Relaxed structures from a DFT study of H at the coincidence interface of Rh(111) with N-terminated wurtzite AlN(000-1)

They can include metastable forms and reference structures, such as a clean host or a free molecule. Learned potentials proposed many of the starting structures, and made any amorphous part.

A periodic cell (Al36HN36Rh84), relaxed in r2SCAN with the first 30 atoms held:
157
Lattice="8.0621 4.6547 0 -8.0621 4.6547 0 0 0 25.6194" pbc="T T T"
N -0.891 1.541 21.264
N -3.59 3.099 21.264
N 1.785 3.099 21.264
N -6.266 4.657 21.264
N -0.891 4.657 21.264
N 4.484 4.657 21.264
N -3.579 6.196 21.264
N 1.796 6.196 21.264
N -0.902 7.754 21.264
Al -2.676 1.566 21.894
Al 2.699 1.566 21.894
Al -0.02 3.099 21.894
Al 5.354 3.098 21.894
Al -2.676 4.632 21.894
Al 2.699 4.632 21.894
Al 0.011 6.221 21.894
Al 2.667 7.753 21.894
Al 0.012 9.287 21.894
Rh -1.791 3.099 24.238
Rh 3.584 3.099 24.238
Rh 0.897 7.754 24.238
Rh -0.451 0.773 24.287
Rh -4.474 3.101 24.287
Rh 0.9 3.101 24.287
Rh -5.821 5.422 24.287
Rh -3.138 5.429 24.287
Rh -0.447 5.422 24.287
Rh 2.237 5.428 24.287
Rh 4.928 5.422 24.287
Rh -1.787 7.756 24.287
Rh -3.124 2.306 0.842
Rh -0.442 2.341 0.843
Rh 2.251 2.307 0.843
Rh -7.188 4.647 0.842
Rh -1.813 4.647 0.842
Rh 3.561 4.647 0.842
Rh -3.13 6.996 0.843
Rh -0.437 6.961 0.843
Rh 2.245 6.996 0.843
Rh -4.481 4.649 0.855
Rh 0.894 4.649 0.855
Rh 6.269 4.649 0.855
Rh -1.787 1.547 3.031
Rh 0.894 1.547 3.025
Rh -5.827 3.879 3.031
Rh -3.139 3.869 3.029
Rh -0.452 3.879 3.031
Rh 2.236 3.869 3.031
Rh 4.923 3.879 3.029
Rh -4.475 6.202 3.03
Rh -1.793 6.202 3.024
Rh 0.9 6.201 3.029
Rh 3.581 6.202 3.024
Rh -0.451 8.524 3.031
Rh -0.449 0.771 5.228
Rh -4.482 3.097 5.225
Rh -1.793 3.097 5.225
Rh 0.893 3.097 5.228
Rh 3.579 3.097 5.225
Rh -5.827 5.426 5.228
Rh -3.136 5.425 5.225
Rh -0.452 5.427 5.225
Rh 2.238 5.426 5.224
Rh 4.923 5.426 5.224
Rh -1.796 7.752 5.225
Rh 0.893 7.754 5.225
Rh -3.145 2.327 7.413
Rh -0.454 2.317 7.419
Rh 2.233 2.328 7.42
Rh -7.164 4.649 7.419
Rh -4.481 4.649 7.43
Rh 6.266 4.649 7.431
Rh -1.791 4.652 7.411
Rh 0.892 4.652 7.43
Rh 3.586 4.652 7.413
Rh -3.139 6.973 7.411
Rh -0.456 6.979 7.412
Rh 2.235 6.97 7.412
Rh -1.766 1.54 9.609
Rh 0.891 1.546 9.608
Rh -5.836 3.902 9.607
Rh -3.156 3.851 9.606
Rh -0.471 3.904 9.602
Rh 2.216 3.851 9.608
Rh 4.911 3.9 9.606
Rh -4.448 6.202 9.603
Rh -1.796 6.201 9.626
Rh 0.92 6.198 9.607
Rh 3.578 6.201 9.623
Rh -0.469 8.498 9.602
Rh -1.803 3.086 11.704
Rh 3.568 3.105 11.704
Rh 0.901 7.754 11.704
Rh -0.475 0.624 11.819
Rh -4.597 3.088 11.813
Rh 0.772 3.19 11.82
Rh -3.06 5.317 11.817
Rh 2.298 5.332 11.812
Rh -5.691 5.477 11.819
Rh 4.97 5.527 11.813
Rh -0.4 5.55 11.818
Rh -1.933 7.737 11.818
H 0.894 1.549 12.295
N -5.357 3.093 13.838
N -2.695 4.667 13.84
N 2.681 4.665 13.835
N -0.015 6.185 13.841
N 5.361 6.186 13.837
N -2.668 7.748 13.842
N 0.021 3.109 13.857
N 8.039 4.661 13.854
N -5.376 6.174 13.855
Al -0.904 1.556 14.384
Al -3.579 3.1 14.377
Al 1.804 3.097 14.384
Al -6.278 4.636 14.384
Al -0.9 4.648 14.386
Al 4.478 4.642 14.377
Al -3.583 6.203 14.385
Al 1.785 6.202 14.377
Al -0.895 7.749 14.386
N -0.9 1.554 16.29
N -3.577 3.098 16.286
N 1.801 3.096 16.29
N -6.276 4.641 16.29
N -0.9 4.645 16.293
N 4.476 4.643 16.286
N -3.585 6.206 16.293
N 1.787 6.205 16.286
N -0.89 7.751 16.293
Al 0.004 3.099 16.872
Al -2.689 4.651 16.875
Al 2.687 4.651 16.872
Al -5.375 6.196 16.872
Al -0.001 6.199 16.875
Al 5.372 6.199 16.872
Al -2.686 7.752 16.875
Al 2.689 7.751 16.871
Al -0.004 9.306 16.872
N 0.001 3.098 18.773
N -2.687 4.649 18.776
N 2.688 4.65 18.773
N -5.374 6.2 18.774
N 0.001 6.201 18.775
N 5.375 6.202 18.773
N -2.688 7.753 18.775
N 2.688 7.752 18.773
N 0 9.305 18.774
Al -0.894 1.545 19.36
Al -3.585 3.098 19.361
Al 1.79 3.098 19.36
Al -6.27 4.651 19.36
Al -0.894 4.651 19.36
Al 4.48 4.652 19.361
Al -3.582 6.199 19.36
Al 1.793 6.199 19.361
Al -0.897 7.753 19.36

A periodic cell (Al36HN36Rh83), relaxed in r2SCAN with the first 30 atoms held:
156
Lattice="8.0621 4.6547 0 -8.0621 4.6547 0 0 0 25.6194" pbc="T T T"
N -0.891 1.541 21.264
N -3.59 3.099 21.264
N 1.785 3.099 21.264
N -6.266 4.657 21.264
N -0.891 4.657 21.264
N 4.484 4.657 21.264
N -3.579 6.196 21.264
N 1.796 6.196 21.264
N -0.902 7.754 21.264
Al -2.676 1.566 21.894
Al 2.699 1.566 21.894
Al -0.02 3.099 21.894
Al 5.354 3.098 21.894
Al -2.676 4.632 21.894
Al 2.699 4.632 21.894
Al 0.011 6.221 21.894
Al 2.667 7.753 21.894
Al 0.012 9.287 21.894
Rh -1.791 3.099 24.238
Rh 3.584 3.099 24.238
Rh 0.897 7.754 24.238
Rh -0.451 0.773 24.287
Rh -4.474 3.101 24.287
Rh 0.9 3.101 24.287
Rh -5.821 5.422 24.287
Rh -3.138 5.429 24.287
Rh -0.447 5.422 24.287
Rh 2.237 5.428 24.287
Rh 4.928 5.422 24.287
Rh -1.787 7.756 24.287
Rh -3.124 2.305 0.848
Rh -0.442 2.341 0.848
Rh 2.251 2.306 0.844
Rh -7.187 4.647 0.848
Rh -1.814 4.647 0.848
Rh 3.562 4.646 0.845
Rh -3.13 6.995 0.845
Rh -0.437 6.96 0.848
Rh 2.246 6.995 0.848
Rh 0.896 4.648 0.86
Rh 6.268 4.648 0.86
Rh -4.48 4.65 0.861
Rh -1.786 1.547 3.038
Rh 0.893 1.546 3.034
Rh -5.827 3.878 3.039
Rh -3.139 3.868 3.038
Rh -0.452 3.878 3.038
Rh 2.237 3.868 3.038
Rh 4.923 3.878 3.038
Rh -4.475 6.201 3.038
Rh -1.791 6.2 3.034
Rh 0.901 6.2 3.038
Rh 3.582 6.202 3.034
Rh -0.451 8.523 3.039
Rh -0.455 0.766 5.249
Rh -1.794 3.096 5.231
Rh 0.895 3.094 5.235
Rh 3.581 3.098 5.24
Rh -5.829 5.423 5.233
Rh -3.136 5.427 5.233
Rh -0.446 5.422 5.248
Rh 2.239 5.429 5.234
Rh 4.919 5.424 5.234
Rh -1.792 7.749 5.232
Rh 0.893 7.751 5.236
Rh -4.482 3.103 5.251
Rh -3.139 2.319 7.428
Rh -0.449 2.32 7.429
Rh 2.235 2.325 7.429
Rh -7.16 4.649 7.437
Rh -4.479 4.647 7.441
Rh -1.797 4.649 7.427
Rh 0.89 4.647 7.441
Rh 3.583 4.646 7.435
Rh 6.267 4.65 7.439
Rh -3.138 6.972 7.427
Rh -0.456 6.982 7.433
Rh 2.233 6.967 7.436
Rh -1.756 1.535 9.625
Rh 0.902 1.541 9.637
Rh -3.165 3.839 9.625
Rh 2.249 3.843 9.629
Rh -5.833 3.904 9.629
Rh -0.473 3.909 9.62
Rh 4.9 3.882 9.632
Rh -4.448 6.21 9.618
Rh -1.806 6.211 9.648
Rh 0.928 6.183 9.63
Rh -0.48 8.499 9.628
Rh 3.578 6.183 9.651
H 2.453 2.681 11.423
Rh -1.804 3.085 11.72
Rh 0.881 7.745 11.723
Rh -0.381 0.651 11.809
Rh -4.635 3.094 11.816
Rh 0.75 3.115 11.814
Rh 2.37 5.245 11.809
Rh -3.062 5.306 11.808
Rh -0.391 5.54 11.811
Rh 4.988 5.526 11.803
Rh -5.69 5.647 11.821
Rh -2.046 7.735 11.802
N -0.005 0.01 13.821
N -5.359 3.097 13.829
N 0.021 3.098 13.839
N -2.699 4.669 13.83
N 2.676 4.676 13.823
N -5.388 6.175 13.846
N -0.015 6.189 13.822
N 5.363 6.182 13.825
N -2.668 7.751 13.817
Al -0.898 1.549 14.371
Al -3.579 3.098 14.372
Al 1.813 3.101 14.358
Al -6.272 4.644 14.381
Al -0.899 4.646 14.373
Al 4.468 4.631 14.354
Al -3.595 6.218 14.359
Al 1.785 6.204 14.372
Al -0.897 7.757 14.368
N -0.899 1.551 16.279
N -3.577 3.098 16.279
N 1.8 3.1 16.276
N -6.276 4.641 16.287
N -0.9 4.646 16.28
N 4.475 4.644 16.272
N -3.586 6.208 16.276
N 1.785 6.209 16.281
N -0.89 7.754 16.278
Al 0.005 3.099 16.861
Al -2.69 4.654 16.863
Al 2.687 4.652 16.861
Al -5.375 6.201 16.861
Al -0.003 6.201 16.866
Al 5.372 6.197 16.862
Al -2.687 7.754 16.862
Al 2.689 7.752 16.868
Al -0.003 9.306 16.868
N 0 3.099 18.767
N -2.687 4.65 18.768
N 2.688 4.651 18.767
N -5.374 6.202 18.768
N 0 6.202 18.77
N 5.375 6.202 18.767
N -2.688 7.754 18.768
N 2.688 7.753 18.771
N -0.001 9.305 18.771
Al -0.895 1.546 19.356
Al -3.584 3.099 19.356
Al 1.79 3.099 19.355
Al -6.269 4.652 19.356
Al -0.895 4.652 19.356
Al 4.48 4.652 19.356
Al -3.582 6.2 19.356
Al 1.793 6.2 19.357
Al -0.898 7.754 19.357

A slab (Al36HN36Rh84, net moment 8.1 μB), relaxed in r2SCAN with the first 30 atoms held:
157
Lattice="8.0621 4.6547 0 -8.0621 4.6547 0 0 0 36.51" pbc="T T F"
N -0.891 1.541 13.892
N -3.589 3.099 13.892
N 1.785 3.099 13.892
N -6.266 4.657 13.892
N -0.891 4.657 13.892
N 4.484 4.657 13.892
N -3.578 6.196 13.892
N 1.796 6.196 13.892
N -0.902 7.754 13.892
Al -2.676 1.566 14.522
Al 2.699 1.566 14.522
Al -0.02 3.099 14.522
Al 5.354 3.098 14.522
Al -2.675 4.632 14.522
Al 2.699 4.632 14.522
Al 0.012 6.221 14.522
Al 2.667 7.753 14.522
Al 0.012 9.287 14.522
Rh -0.451 0.773 16.915
Rh -4.474 3.101 16.915
Rh -1.79 3.099 16.866
Rh 0.9 3.101 16.915
Rh 3.584 3.099 16.866
Rh -5.821 5.422 16.915
Rh -3.138 5.429 16.915
Rh -0.447 5.422 16.915
Rh 2.237 5.428 16.915
Rh 4.928 5.422 16.915
Rh -1.787 7.756 16.915
Rh 0.897 7.754 16.866
H 0.001 9.305 5.423
N 0.001 9.305 6.445
N 0.001 3.093 6.503
N -2.681 7.757 6.503
N 2.683 7.757 6.503
N -2.686 4.651 6.664
N 2.689 4.651 6.666
N -5.377 6.2 6.67
N 0.001 6.206 6.67
N 5.38 6.201 6.67
Al -0.846 1.593 6.998
Al -3.659 3.1 6.999
Al 1.718 3.101 7.002
Al -6.254 4.586 6.998
Al -0.857 4.584 6.999
Al 4.516 4.585 7.002
Al -3.543 6.268 6.999
Al 1.832 6.266 7.002
Al -0.958 7.773 6.998
N -0.894 1.527 8.93
N -3.57 3.099 8.943
N 1.804 3.099 8.944
N -6.287 4.661 8.93
N -0.901 4.661 8.943
N 4.474 4.661 8.944
N -3.587 6.191 8.943
N 1.787 6.192 8.944
N -0.877 7.765 8.93
Al -2.681 1.548 9.497
Al -0.001 3.095 9.466
Al -2.686 4.65 9.501
Al 2.689 4.65 9.503
Al -5.376 6.198 9.497
Al -0.001 6.207 9.497
Al -2.682 7.754 9.466
Al 2.686 7.758 9.466
Al 0.001 9.305 9.52
N -2.684 1.549 11.412
N -0.001 3.098 11.396
N -2.685 4.649 11.415
N 2.689 4.649 11.416
N -5.374 6.202 11.412
N 0.001 6.205 11.412
N -2.686 7.754 11.396
N 2.687 7.755 11.396
N 0.002 9.304 11.422
Al -0.893 1.549 11.977
Al -3.586 3.099 11.973
Al 1.788 3.098 11.973
Al -6.265 4.651 11.977
Al -0.892 4.651 11.973
Al 4.483 4.651 11.973
Al -3.58 6.202 11.973
Al 1.794 6.202 11.973
Al -0.9 7.752 11.977
Rh -3.124 2.305 19.093
Rh -0.442 2.34 19.093
Rh 2.25 2.305 19.093
Rh -7.188 4.646 19.093
Rh -4.48 4.649 19.105
Rh -1.813 4.646 19.093
Rh 0.894 4.649 19.105
Rh 3.562 4.646 19.093
Rh 6.269 4.649 19.105
Rh -3.13 6.995 19.093
Rh -0.437 6.96 19.093
Rh 2.245 6.995 19.093
Rh -1.786 1.545 21.281
Rh 0.893 1.546 21.276
Rh -5.83 3.879 21.281
Rh -3.141 3.865 21.281
Rh -0.455 3.879 21.281
Rh 2.234 3.865 21.281
Rh 4.92 3.879 21.281
Rh -4.474 6.2 21.281
Rh -1.795 6.2 21.276
Rh 0.901 6.2 21.281
Rh 3.58 6.2 21.276
Rh -0.454 8.52 21.281
Rh -0.451 0.77 23.478
Rh -4.482 3.096 23.478
Rh -1.795 3.096 23.478
Rh 0.893 3.096 23.478
Rh 3.58 3.096 23.478
Rh -5.827 5.424 23.477
Rh -3.138 5.424 23.478
Rh -0.452 5.424 23.477
Rh 2.236 5.424 23.478
Rh 4.922 5.424 23.477
Rh -1.794 7.751 23.478
Rh 0.893 7.751 23.478
Rh -3.139 2.321 25.683
Rh -0.451 2.32 25.682
Rh 2.236 2.321 25.683
Rh -7.169 4.648 25.683
Rh -4.482 4.648 25.683
Rh -1.794 4.648 25.683
Rh 0.892 4.648 25.683
Rh 3.58 4.648 25.683
Rh 6.267 4.648 25.683
Rh -3.139 6.975 25.682
Rh -0.452 6.976 25.683
Rh 2.236 6.975 25.682
Rh -1.795 1.545 27.862
Rh 0.892 1.545 27.862
Rh -5.826 3.872 27.862
Rh -3.138 3.872 27.862
Rh -0.451 3.872 27.862
Rh 2.236 3.873 27.862
Rh 4.923 3.872 27.862
Rh -4.483 6.199 27.862
Rh -1.795 6.199 27.862
Rh 0.892 6.199 27.862
Rh 3.58 6.199 27.862
Rh -0.451 8.527 27.862
Rh -0.454 0.767 30.015
Rh -4.485 3.095 30.015
Rh -1.798 3.095 30.015
Rh 0.889 3.095 30.015
Rh 3.577 3.095 30.015
Rh -5.829 5.422 30.015
Rh -3.141 5.422 30.015
Rh -0.454 5.422 30.015
Rh 2.234 5.422 30.015
Rh 4.921 5.422 30.015
Rh -1.798 7.749 30.015
Rh 0.89 7.749 30.015

A slab (Al36HN36Rh84, net moment 1.7 μB), relaxed in r2SCAN with the first 30 atoms held:
157
Lattice="8.0621 4.6547 0 -8.0621 4.6547 0 0 0 36.51" pbc="T T F"
N -0.891 1.541 13.892
N -3.589 3.099 13.892
N 1.785 3.099 13.892
N -6.266 4.657 13.892
N -0.891 4.657 13.892
N 4.484 4.657 13.892
N -3.578 6.196 13.892
N 1.796 6.196 13.892
N -0.902 7.754 13.892
Al -2.676 1.566 14.522
Al 2.699 1.566 14.522
Al -0.02 3.099 14.522
Al 5.354 3.098 14.522
Al -2.675 4.632 14.522
Al 2.699 4.632 14.522
Al 0.012 6.221 14.522
Al 2.667 7.753 14.522
Al 0.012 9.287 14.522
Rh -0.451 0.773 16.915
Rh -4.474 3.101 16.915
Rh -1.79 3.099 16.866
Rh 0.9 3.101 16.915
Rh 3.584 3.099 16.866
Rh -5.821 5.422 16.915
Rh -3.138 5.429 16.915
Rh -0.447 5.422 16.915
Rh 2.237 5.428 16.915
Rh 4.928 5.422 16.915
Rh -1.787 7.756 16.915
Rh 0.897 7.754 16.866
H 0.007 3.099 5.423
N 0.002 3.099 6.444
N -2.681 1.551 6.503
N 2.683 1.552 6.502
N 0 6.196 6.502
N 0 0 6.669
N -2.683 4.649 6.67
N 2.685 4.649 6.671
N -2.688 7.754 6.665
N 2.687 7.754 6.666
Al -0.958 1.566 6.996
Al -3.547 3.034 7.002
Al 1.808 3.035 6.999
Al -6.231 4.715 7.001
Al -0.847 4.696 6.996
Al 4.518 4.717 6.999
Al -3.659 6.202 6.998
Al 1.717 6.204 7.001
Al -0.858 7.687 6.998
N -0.877 1.558 8.928
N -3.589 3.109 8.944
N 1.774 3.108 8.93
N -6.276 4.641 8.944
N -0.894 4.63 8.928
N 4.474 4.64 8.942
N -3.57 6.202 8.942
N 1.804 6.202 8.944
N -0.902 7.764 8.942
Al -2.682 1.548 9.465
Al 2.686 1.552 9.467
Al 0 3.099 9.519
Al -2.682 4.65 9.496
Al 2.686 4.646 9.497
Al 8.06 4.654 9.496
Al -0.002 6.198 9.465
Al -2.688 7.753 9.501
Al 2.687 7.754 9.503
N -0.001 3.099 11.422
N -2.684 4.649 11.412
N 2.688 4.648 11.412
N -5.374 6.204 11.397
N 0.001 6.202 11.396
N 5.378 6.203 11.396
N -2.688 7.754 11.415
N 2.687 7.754 11.416
N 0 9.306 11.412
Al -0.897 1.544 11.978
Al -3.583 3.098 11.973
Al 1.793 3.097 11.977
Al -6.268 4.655 11.973
Al -0.894 4.656 11.977
Al 4.482 4.655 11.973
Al -3.583 6.199 11.973
Al 1.791 6.199 11.973
Al -0.896 7.752 11.973
Rh -3.124 2.305 19.093
Rh -0.442 2.34 19.093
Rh 2.25 2.305 19.093
Rh -7.188 4.646 19.093
Rh -4.48 4.649 19.105
Rh -1.813 4.646 19.093
Rh 0.894 4.649 19.105
Rh 3.562 4.646 19.093
Rh 6.269 4.649 19.105
Rh -3.13 6.995 19.093
Rh -0.437 6.96 19.093
Rh 2.245 6.995 19.093
Rh -1.786 1.545 21.281
Rh 0.893 1.546 21.276
Rh -5.83 3.879 21.281
Rh -3.141 3.865 21.281
Rh -0.455 3.879 21.281
Rh 2.234 3.865 21.281
Rh 4.92 3.879 21.281
Rh -4.474 6.2 21.281
Rh -1.795 6.2 21.276
Rh 0.901 6.2 21.281
Rh 3.58 6.2 21.276
Rh -0.454 8.52 21.281
Rh -0.451 0.77 23.478
Rh -4.482 3.096 23.478
Rh -1.795 3.096 23.478
Rh 0.893 3.096 23.478
Rh 3.58 3.096 23.478
Rh -5.827 5.423 23.477
Rh -3.138 5.424 23.478
Rh -0.452 5.424 23.477
Rh 2.236 5.424 23.478
Rh 4.922 5.424 23.477
Rh -1.795 7.75 23.478
Rh 0.893 7.751 23.478
Rh -3.139 2.321 25.682
Rh -0.451 2.32 25.682
Rh 2.236 2.321 25.682
Rh -7.169 4.648 25.683
Rh -4.482 4.648 25.683
Rh -1.794 4.648 25.683
Rh 0.892 4.648 25.683
Rh 3.581 4.648 25.683
Rh 6.267 4.648 25.683
Rh -3.139 6.975 25.682
Rh -0.451 6.976 25.683
Rh 2.236 6.975 25.682
Rh -1.795 1.545 27.862
Rh 0.892 1.545 27.862
Rh -5.826 3.871 27.862
Rh -3.139 3.872 27.862
Rh -0.451 3.871 27.862
Rh 2.236 3.872 27.862
Rh 4.924 3.871 27.862
Rh -4.483 6.199 27.862
Rh -1.795 6.199 27.862
Rh 0.892 6.199 27.862
Rh 3.58 6.199 27.862
Rh -0.451 8.527 27.862
Rh -0.454 0.767 30.015
Rh -4.485 3.095 30.015
Rh -1.798 3.094 30.014
Rh 0.889 3.095 30.014
Rh 3.577 3.095 30.015
Rh -5.829 5.422 30.014
Rh -3.141 5.422 30.014
Rh -0.454 5.422 30.015
Rh 2.234 5.422 30.015
Rh 4.921 5.422 30.014
Rh -1.798 7.749 30.015
Rh 0.89 7.749 30.015

A slab (Al36HN36Rh84, net moment 9 μB), relaxed in r2SCAN with the first 30 atoms held:
157
Lattice="8.0621 4.6547 0 -8.0621 4.6547 0 0 0 36.51" pbc="T T F"
N -0.891 1.541 13.892
N -3.589 3.099 13.892
N 1.785 3.099 13.892
N -6.266 4.657 13.892
N -0.891 4.657 13.892
N 4.484 4.657 13.892
N -3.578 6.196 13.892
N 1.796 6.196 13.892
N -0.902 7.754 13.892
Al -2.676 1.566 14.522
Al 2.699 1.566 14.522
Al -0.02 3.099 14.522
Al 5.354 3.098 14.522
Al -2.675 4.632 14.522
Al 2.699 4.632 14.522
Al 0.012 6.221 14.522
Al 2.667 7.753 14.522
Al 0.012 9.287 14.522
Rh -0.451 0.773 16.915
Rh -4.474 3.101 16.915
Rh -1.79 3.099 16.866
Rh 0.9 3.101 16.915
Rh 3.584 3.099 16.866
Rh -5.821 5.422 16.915
Rh -3.138 5.429 16.915
Rh -0.447 5.422 16.915
Rh 2.237 5.428 16.915
Rh 4.928 5.422 16.915
Rh -1.787 7.756 16.915
Rh 0.897 7.754 16.866
N 0.001 3.099 6.5
N -2.686 7.754 6.499
N 2.688 7.754 6.499
N -2.686 4.651 6.665
N 2.689 4.651 6.665
N -5.373 6.202 6.666
N 0.001 6.202 6.665
N 5.376 6.202 6.665
N 0.001 9.305 6.665
Al -0.857 1.612 6.997
Al -3.657 3.099 6.997
Al 1.718 3.099 6.997
Al -6.232 4.586 6.997
Al -0.857 4.586 6.997
Al 4.517 4.586 6.997
Al -3.545 6.267 6.997
Al 1.83 6.267 6.997
Al -0.969 7.754 6.997
N -0.9 1.537 8.942
N -3.571 3.099 8.942
N 1.804 3.099 8.942
N -6.275 4.661 8.942
N -0.9 4.661 8.942
N 4.475 4.661 8.942
N -3.588 6.192 8.942
N 1.787 6.192 8.942
N -0.883 7.754 8.942
Al 0.001 3.099 9.471
Al -2.686 4.65 9.5
Al 2.689 4.65 9.5
Al -5.373 6.203 9.5
Al 0.001 6.203 9.5
Al 5.376 6.203 9.5
Al -2.687 7.754 9.471
Al 2.688 7.754 9.471
Al 0.001 9.305 9.5
N 0 3.099 11.399
N -2.685 4.649 11.415
N 2.689 4.649 11.415
N -5.373 6.203 11.415
N 0.002 6.204 11.415
N 5.377 6.204 11.415
N -2.688 7.754 11.399
N 2.687 7.754 11.399
N 0.002 9.304 11.415
Al -0.892 1.547 11.974
Al -3.586 3.099 11.974
Al 1.788 3.099 11.974
Al -6.267 4.651 11.974
Al -0.893 4.651 11.974
Al 4.482 4.651 11.974
Al -3.58 6.201 11.974
Al 1.795 6.202 11.974
Al -0.899 7.754 11.974
Rh -3.124 2.305 19.093
Rh -0.442 2.34 19.093
Rh 2.25 2.305 19.093
Rh -7.188 4.646 19.091
Rh -4.481 4.648 19.105
Rh -1.813 4.646 19.093
Rh 0.894 4.649 19.105
Rh 3.562 4.646 19.093
Rh 6.269 4.648 19.105
Rh -3.13 6.995 19.093
Rh -0.437 6.96 19.093
Rh 2.245 6.995 19.093
Rh -1.786 1.545 21.281
Rh 0.893 1.546 21.277
Rh -5.829 3.879 21.282
Rh -3.141 3.865 21.28
Rh -0.455 3.879 21.281
Rh 2.234 3.865 21.28
Rh 4.92 3.879 21.281
Rh -4.474 6.2 21.281
Rh -1.795 6.2 21.276
Rh 0.901 6.2 21.281
Rh 3.58 6.2 21.276
Rh -0.454 8.52 21.282
Rh -0.451 0.769 23.478
Rh -4.482 3.096 23.478
Rh -1.793 3.096 23.478
Rh 0.893 3.096 23.479
Rh 3.579 3.096 23.478
Rh -5.827 5.423 23.477
Rh -3.139 5.423 23.478
Rh -0.453 5.425 23.478
Rh 2.237 5.425 23.478
Rh 4.923 5.423 23.478
Rh -1.794 7.751 23.478
Rh 0.892 7.751 23.478
Rh -3.142 2.323 25.677
Rh -0.452 2.319 25.684
Rh 2.236 2.32 25.684
Rh -7.169 4.648 25.684
Rh -4.483 4.649 25.684
Rh -1.794 4.648 25.682
Rh 0.892 4.644 25.677
Rh 3.58 4.648 25.681
Rh 6.268 4.649 25.684
Rh -3.136 6.976 25.676
Rh -0.451 6.976 25.684
Rh 2.235 6.975 25.684
Rh -1.794 1.543 27.859
Rh 0.892 1.544 27.869
Rh -5.827 3.872 27.869
Rh -3.139 3.871 27.86
Rh -0.45 3.872 27.86
Rh 2.235 3.873 27.86
Rh 4.923 3.87 27.86
Rh -4.485 6.198 27.859
Rh -1.797 6.2 27.86
Rh 0.892 6.201 27.859
Rh 3.581 6.2 27.86
Rh -0.45 8.528 27.869
Rh -0.482 0.783 30.04
Rh -4.473 3.086 30.015
Rh -1.798 3.097 30.012
Rh 0.888 3.11 30.016
Rh 3.575 3.098 30.013
Rh -5.803 5.437 30.039
Rh -3.14 5.419 30.013
Rh -0.459 5.421 30.012
Rh 2.236 5.421 30.012
Rh 4.917 5.419 30.012
Rh -1.813 7.741 30.017
Rh 0.889 7.718 30.04
H -7.176 4.645 30.987
